Relaxed surfaces of LiInF4 (Pbcn)

Miller indices refer to the conventional cell with roughly a = 4.8 Å, b = 11.7 Å, c = 5.0 Å. A slab's termination, or an adsorbate's site, needn't be the most stable one. Unless it was free, the lattice is the bulk crystal's, which may come from another functional.

A (010) slab (16 F, 4 In and 4 Li atoms), relaxed in r2SCAN:
24
Lattice="4.7581 0 0 0 4.9778 0 0 0 24.7315" pbc="T T F"
F 1.132 2.655 7.18
F 3.626 4.812 7.18
Li 2.379 1.244 7.338
In 0 3.733 8.454
F 1.363 0.358 8.76
F 3.395 2.131 8.76
F 1.049 2.871 10.124
F 3.709 4.596 10.124
In 2.379 1.244 10.427
F 1.13 0.325 11.724
F 3.628 2.164 11.724
Li 0 3.733 11.706
Li 0 1.244 13.026
F 1.13 2.814 13.007
F 3.628 4.653 13.007
In 2.379 3.733 14.305
F 1.049 0.382 14.608
F 3.709 2.107 14.608
F 1.363 2.847 15.971
F 3.395 4.62 15.971
In 0 1.244 16.277
Li 2.379 3.733 17.394
F 1.132 0.166 17.551
F 3.626 2.323 17.551

A (111) slab (64 F, 16 In and 16 Li atoms), relaxed in r2SCAN:
96
Lattice="6.8861 0 0 3.2877 12.1788 0 0 0 27.2229" pbc="T T F"
F 9.286 10.433 7.199
F 2.726 2.064 7.532
F 4.122 5.328 7.537
F 7.08 8.697 7.574
F 6.197 1.269 7.838
Li 8.99 8.727 7.916
Li 7.559 2.513 8.113
F 4.127 8.497 8.153
F 1.734 4.214 8.269
In 3.876 3.547 8.399
In 5.682 9.742 8.503
F 6.99 11.424 8.558
F 6.084 3.952 8.675
F 1.961 6.922 8.788
In 9.142 11.675 8.764
Li 3.941 6.705 8.924
F 4.423 11.356 8.882
Li 2.579 0.77 9.206
In 7.405 5.557 9.205
F 5.84 6.763 9.477
F 4.057 1.959 9.659
F 8.915 9.674 9.741
F 1.143 1.945 9.865
F 3.76 4.746 10.198
F 5.961 9.366 10.525
F 5.732 0.15 10.699
F 3.821 7.546 10.929
F 7.788 4.581 10.998
F 2.793 0.035 11.1
Li 4.277 1.295 11.346
Li 5.695 7.472 11.317
F 7.735 7.297 11.414
In 9.21 8.725 11.59
F 5.602 2.935 11.67
In 0.794 2.586 11.765
F 3.733 10.323 11.951
F 2.876 2.766 12.061
In 4.185 4.428 12.228
F 5.686 5.798 12.276
F 7.903 10.222 12.345
In 5.811 10.585 12.274
Li 9.32 11.769 12.538
Li 7.617 5.711 12.645
F 0.562 0.877 12.805
F 2.676 5.608 12.906
F 5.682 8.584 13.05
F 4.583 0.759 13.124
F 7.541 3.786 13.547
F 2.633 8.393 13.676
F 5.591 11.42 14.099
F 4.491 3.594 14.173
F 7.498 6.571 14.317
F 9.612 11.302 14.418
Li 2.557 6.468 14.578
Li 0.854 0.41 14.684
In 4.363 1.594 14.949
F 2.271 1.956 14.878
F 4.487 6.381 14.947
In 5.989 7.75 14.995
F 7.298 9.412 15.162
F 6.441 1.856 15.272
In 9.38 9.593 15.458
In 0.964 3.453 15.633
F 4.571 9.243 15.553
F 2.439 4.882 15.809
Li 4.479 4.707 15.906
Li 5.897 10.883 15.877
F 7.381 12.144 16.123
F 2.386 7.598 16.225
F 6.353 4.633 16.294
F 4.441 12.029 16.524
F 4.213 2.813 16.698
F 6.414 7.433 17.024
F 9.031 10.234 17.358
F 1.259 2.504 17.482
F 6.117 10.22 17.564
F 4.334 5.416 17.746
In 2.769 6.622 18.018
Li 7.594 11.409 18.017
F 5.751 0.823 18.341
Li 6.233 5.474 18.299
F 8.213 5.257 18.434
In 1.032 0.504 18.459
F 4.09 8.227 18.548
F 3.184 0.755 18.665
In 4.491 2.437 18.72
In 6.298 8.632 18.824
F 8.44 7.965 18.953
F 6.047 3.682 19.07
Li 2.615 9.666 19.11
Li 1.184 3.452 19.307
F 3.976 10.91 19.385
F 3.093 3.482 19.648
F 6.052 6.851 19.686
F 7.448 10.115 19.691
F 0.888 1.746 20.023

A (021) slab (48 F, 12 In and 12 Li atoms), relaxed in r2SCAN:
72
Lattice="4.7581 0 0 0 15.3495 0 0 0 25.4527" pbc="T T F"
F 3.495 1.291 7.166
F 3.643 8.965 7.166
Li 2.414 7.528 7.647
Li 4.723 15.202 7.647
F 1.224 6.029 7.682
F 1.155 13.703 7.682
F 3.561 4.052 8.142
F 3.576 11.727 8.142
In 2.569 2.283 8.64
In 4.568 9.957 8.64
F 1.037 0.951 8.734
F 1.342 8.626 8.734
F 3.522 6.978 9.102
F 3.615 14.653 9.102
In 0.052 5.395 9.186
In 2.327 13.069 9.186
F 1.175 3.608 9.521
F 1.204 11.283 9.521
Li 0.025 0.327 10.333
F 3.652 1.883 10.286
Li 2.355 8.002 10.333
F 3.485 9.557 10.286
F 1.321 6.26 10.669
F 1.058 13.935 10.669
F 3.728 4.68 10.911
F 3.41 12.355 10.911
Li 0.008 2.914 11.393
Li 2.371 10.589 11.393
F 1.137 1.341 11.542
F 1.242 9.016 11.542
F 3.466 7.33 11.992
F 3.671 15.005 11.992
In 2.396 5.53 12.356
In 4.741 13.204 12.356
F 1.138 3.944 12.503
F 1.241 11.619 12.503
F 3.62 2.513 12.95
F 3.517 10.188 12.95
In 2.362 0.928 13.097
In 0.017 8.602 13.097
F 1.087 6.802 13.461
F 1.292 14.477 13.461
F 3.621 5.116 13.911
F 3.516 12.791 13.911
Li 4.75 3.543 14.059
Li 2.387 11.218 14.059
F 1.03 1.777 14.542
F 1.349 9.452 14.542
F 3.438 0.197 14.783
F 3.7 7.872 14.783
Li 4.734 6.13 15.12
Li 2.404 13.805 15.12
F 1.106 4.575 15.167
F 1.273 12.249 15.167
F 3.584 2.849 15.931
F 3.554 10.524 15.931
In 4.706 1.063 16.267
In 2.431 8.737 16.267
F 1.143 7.154 16.351
F 1.236 14.829 16.351
F 3.722 5.506 16.719
F 3.416 13.181 16.719
In 2.189 4.175 16.813
In 0.19 11.849 16.813
F 1.197 2.405 17.311
F 1.182 10.08 17.311
F 3.534 0.429 17.771
Li 0.035 6.604 17.806
F 3.603 8.103 17.771
Li 2.344 14.279 17.806
F 1.263 5.167 18.287
F 1.116 12.841 18.287

A (110) slab (48 F, 12 In and 12 Li atoms), relaxed in r2SCAN:
72
Lattice="4.9778 0 0 0 12.6148 0 0 0 27.2471" pbc="T T F"
F 1.439 4.294 6.835
F 1.05 10.601 6.835
Li 1.282 2.499 7.472
Li 1.207 8.807 7.472
F 0.537 0.814 7.675
F 1.952 7.121 7.675
F 2.888 2.124 8.269
F 4.578 8.431 8.269
In 1.343 5.403 8.493
In 1.146 11.71 8.493
F 0.458 3.489 9.024
F 2.031 9.796 9.024
F 2.999 4.694 9.553
F 4.468 11.001 9.553
In 3.736 2.708 9.977
In 3.731 9.016 9.977
F 0.334 6.158 10.075
F 2.155 12.466 10.075
F 4.652 1.005 10.6
F 2.815 7.312 10.6
Li 3.742 5.705 11.17
Li 3.724 12.012 11.17
F 2.073 2.484 11.278
F 0.416 8.791 11.278
Li 1.246 0.603 11.646
F 4.532 3.825 11.624
Li 1.243 6.911 11.646
F 2.935 10.132 11.624
F 2.135 5.272 12.194
F 0.354 11.579 12.194
F 2.828 0.184 12.689
F 4.639 6.492 12.689
In 1.235 3.596 12.894
In 1.253 9.904 12.894
F 0.402 1.662 13.254
F 2.087 7.97 13.254
F 2.891 2.85 13.993
F 4.576 9.158 13.993
In 3.724 0.917 14.354
In 3.742 7.224 14.354
F 0.339 4.328 14.558
F 2.15 10.636 14.558
F 2.843 5.548 15.053
F 4.624 11.855 15.053
F 2.043 0.688 15.623
Li 3.735 3.909 15.601
F 0.446 6.995 15.623
Li 3.732 10.217 15.601
F 4.562 2.029 15.97
F 2.905 8.336 15.97
Li 1.235 5.115 16.077
Li 1.253 11.422 16.077
F 2.163 3.508 16.648
F 0.326 9.815 16.648
F 4.644 4.662 17.172
F 2.823 10.969 17.172
In 1.247 1.804 17.27
In 1.242 8.112 17.27
F 1.979 6.126 17.694
F 0.51 12.433 17.694
F 2.947 1.024 18.223
F 4.52 7.331 18.223
In 3.635 5.417 18.754
In 3.832 11.725 18.754
F 0.399 2.389 18.979
F 2.09 8.696 18.979
F 3.026 3.699 19.572
F 4.441 10.006 19.572
Li 3.771 2.013 19.776
Li 3.696 8.321 19.776
F 3.928 0.219 20.412
F 3.539 6.526 20.412

A (001) slab (48 F, 12 In and 12 Li atoms), relaxed in r2SCAN:
72
Lattice="4.7581 0 0 0 11.683 0 0 0 28.6012" pbc="T T F"
F 1.334 0.736 7.103
F 1.773 3.666 7.099
F 1.045 6.578 7.103
F 0.606 9.507 7.099
Li 2.094 5.303 7.884
Li 0.285 11.144 7.884
In 2.373 2.078 8.141
In 0.006 7.919 8.141
F 3.769 0.74 8.761
F 3.368 6.582 8.761
F 3.639 3.586 8.921
F 3.498 9.428 8.921
F 1.259 5.199 9.635
F 1.12 11.041 9.635
F 1.153 2.258 9.842
F 1.226 8.1 9.842
Li 0.004 0.658 10.502
Li 2.375 6.5 10.502
In 0.034 3.91 10.616
In 2.345 9.752 10.616
F 3.686 2.253 11.402
F 3.503 5.236 11.446
F 3.452 8.094 11.402
F 3.634 11.077 11.446
F 1.131 0.657 12.142
F 1.248 6.498 12.142
F 1.317 3.629 12.269
F 1.062 9.471 12.269
Li 2.385 5.213 13.049
Li 4.752 11.054 13.049
In 2.389 1.957 13.056
In 4.748 7.799 13.056
F 3.482 3.605 13.877
F 3.655 9.447 13.877
F 3.639 0.651 13.966
F 3.498 6.492 13.966
F 1.26 5.191 14.636
F 1.119 11.032 14.636
F 1.103 2.236 14.724
F 1.276 8.078 14.724
In 0.01 3.884 15.545
In 2.369 9.726 15.545
Li 0.006 0.629 15.552
Li 2.373 6.47 15.552
F 3.696 2.212 16.332
F 3.441 8.054 16.332
F 3.51 5.185 16.459
F 3.627 11.026 16.459
F 1.124 0.606 17.155
F 1.306 3.589 17.199
F 1.255 6.447 17.155
F 1.073 9.43 17.199
In 2.413 1.931 17.985
In 4.724 7.773 17.985
Li 2.383 5.183 18.1
Li 4.754 11.025 18.1
F 3.533 3.583 18.759
F 3.605 9.425 18.759
F 3.638 0.642 18.967
F 3.499 6.484 18.967
F 1.26 2.255 19.68
F 1.119 8.097 19.68
F 1.39 5.101 19.84
F 0.989 10.943 19.84
In 4.752 3.764 20.46
In 2.385 9.605 20.46
Li 4.473 0.539 20.717
Li 2.664 6.38 20.717
F 4.152 2.176 21.503
F 3.713 5.105 21.499
F 2.985 8.017 21.503
F 3.424 10.947 21.499

A (130) slab (64 F, 16 In and 16 Li atoms), relaxed in r2SCAN:
96
Lattice="4.9778 0 0 0 18.4458 0 0 0 25.8195" pbc="T T F"
F 0.099 0.02 7.108
F 2.39 9.243 7.108
F 3.01 5.183 7.252
F 4.457 14.406 7.252
F 2.387 2.367 7.578
F 0.102 11.59 7.578
Li 3.916 6.692 7.953
Li 3.55 15.915 7.953
F 0.568 5.955 8.213
F 4.706 8.541 8.179
F 1.921 15.177 8.213
F 2.761 17.764 8.179
In 3.847 1.064 8.312
In 1.575 4.195 8.252
In 3.619 10.287 8.312
In 0.914 13.418 8.252
F 4.852 2.983 8.526
Li 1.463 8.049 8.477
F 2.615 12.206 8.526
Li 1.026 17.272 8.477
F 2.847 6.947 9.509
F 4.62 16.17 9.509
F 0.425 0.364 9.589
F 2.064 9.587 9.589
F 2.948 1.478 10.229
F 2.188 4.12 10.172
F 4.519 10.701 10.229
F 0.301 13.343 10.172
Li 3.718 3.259 10.936
F 0.292 7.988 10.902
Li 3.749 12.482 10.936
F 2.197 17.211 10.902
F 4.568 5.016 11.121
F 2.898 14.239 11.121
In 1.36 0.64 11.419
In 3.618 6.802 11.407
In 1.129 9.863 11.419
In 3.848 16.025 11.407
F 0.339 2.405 11.549
F 2.15 11.628 11.549
Li 1.18 4.132 11.852
Li 1.309 13.355 11.852
F 2.781 8.644 12.075
F 4.686 17.867 12.075
F 1.983 5.936 12.428
F 0.505 15.159 12.428
F 2.753 3.16 12.574
F 4.714 12.383 12.574
F 2.225 0.522 13.245
F 0.264 9.745 13.245
F 4.472 6.969 13.392
F 2.994 16.192 13.392
F 0.292 4.261 13.744
F 2.197 13.483 13.744
Li 3.669 8.773 13.968
Li 3.798 17.996 13.968
F 4.639 1.277 14.27
F 2.828 10.5 14.27
In 3.618 3.042 14.4
In 1.13 6.103 14.413
In 3.849 12.265 14.4
In 1.359 15.326 14.413
F 2.079 7.889 14.698
F 0.409 17.112 14.698
Li 1.26 0.423 14.884
F 2.781 4.917 14.917
Li 1.229 9.646 14.884
F 4.686 14.14 14.917
F 2.03 2.204 15.59
F 4.677 8.785 15.647
F 0.459 11.427 15.59
F 2.79 18.008 15.647
F 4.553 3.318 16.231
F 2.914 12.541 16.231
F 0.358 5.958 16.31
F 2.131 15.181 16.31
F 0.126 0.699 17.293
Li 3.952 4.856 17.342
F 2.363 9.922 17.293
Li 3.515 14.079 17.342
In 1.131 2.618 17.507
In 1.358 11.841 17.507
F 2.217 4.364 17.641
F 3.057 6.95 17.607
In 4.064 8.71 17.568
F 0.272 13.587 17.641
F 4.41 16.173 17.607
In 3.403 17.933 17.568
Li 1.427 6.213 17.866
Li 1.062 15.436 17.866
F 2.591 1.315 18.242
F 4.876 10.538 18.242
F 0.521 7.722 18.567
F 1.968 16.945 18.567
F 4.879 3.662 18.711
F 2.587 12.885 18.711

A (101) slab (48 F, 12 In and 12 Li atoms), relaxed in r2SCAN:
72
Lattice="6.8861 0 0 0 11.683 0 0 0 25.6483" pbc="T T F"
F 5.789 8.348 7.237
F 3.627 6.542 8.095
F 4.488 11.559 8.131
F 3.42 9.315 8.172
Li 5.52 6.757 8.385
In 5.563 9.841 8.537
Li 2.425 11 8.515
F 0.617 6.513 8.631
F 0.88 9.466 8.621
F 1.074 0.572 8.669
In 2.162 7.774 8.668
F 0.937 3.585 8.956
F 5.532 5.149 9.652
F 5.495 2.259 9.948
F 5.499 8.146 9.929
Li 0.633 5.1 9.993
Li 4.366 0.589 10.103
In 0.759 1.958 10.113
F 5.774 10.962 10.212
F 2.934 2.204 10.279
In 4.173 3.868 10.353
F 2.9 10.97 10.358
F 2.652 5.195 10.471
F 2.623 8.082 10.673
F 0.546 6.48 11.536
F 0.564 3.572 11.613
F 0.596 0.684 11.713
F 0.468 9.453 11.786
Li 2.485 6.459 11.937
In 5.972 7.829 11.976
In 2.543 9.787 11.965
Li 6.025 11.031 12.036
F 4.568 0.649 12.118
F 4.482 6.452 12.23
F 4.602 9.441 12.259
F 4.511 3.611 12.376
F 2.375 8.073 13.272
F 2.284 2.242 13.39
F 2.404 5.231 13.419
F 2.318 11.034 13.53
Li 0.861 0.652 13.613
In 4.343 1.896 13.684
In 0.914 3.854 13.672
Li 4.401 5.224 13.711
F 6.418 2.23 13.862
F 6.29 10.999 13.935
F 6.322 8.111 14.035
F 6.34 5.203 14.113
F 4.263 3.601 14.976
F 4.234 6.488 15.177
F 3.986 0.713 15.29
In 2.713 7.815 15.295
F 1.112 0.721 15.436
F 3.952 9.479 15.37
In 6.127 9.725 15.535
Li 2.52 11.094 15.545
F 1.387 3.537 15.719
Li 6.253 6.583 15.655
F 1.392 9.424 15.7
F 1.354 6.534 15.997
F 5.95 8.098 16.692
F 6.006 2.217 17.027
In 4.724 3.909 16.981
F 6.269 5.17 17.017
F 5.812 11.111 16.979
Li 4.461 0.683 17.133
In 1.323 1.842 17.111
Li 1.367 4.926 17.263
F 2.398 0.124 17.518
F 3.466 2.368 17.476
F 3.259 5.141 17.553
F 1.097 3.335 18.411
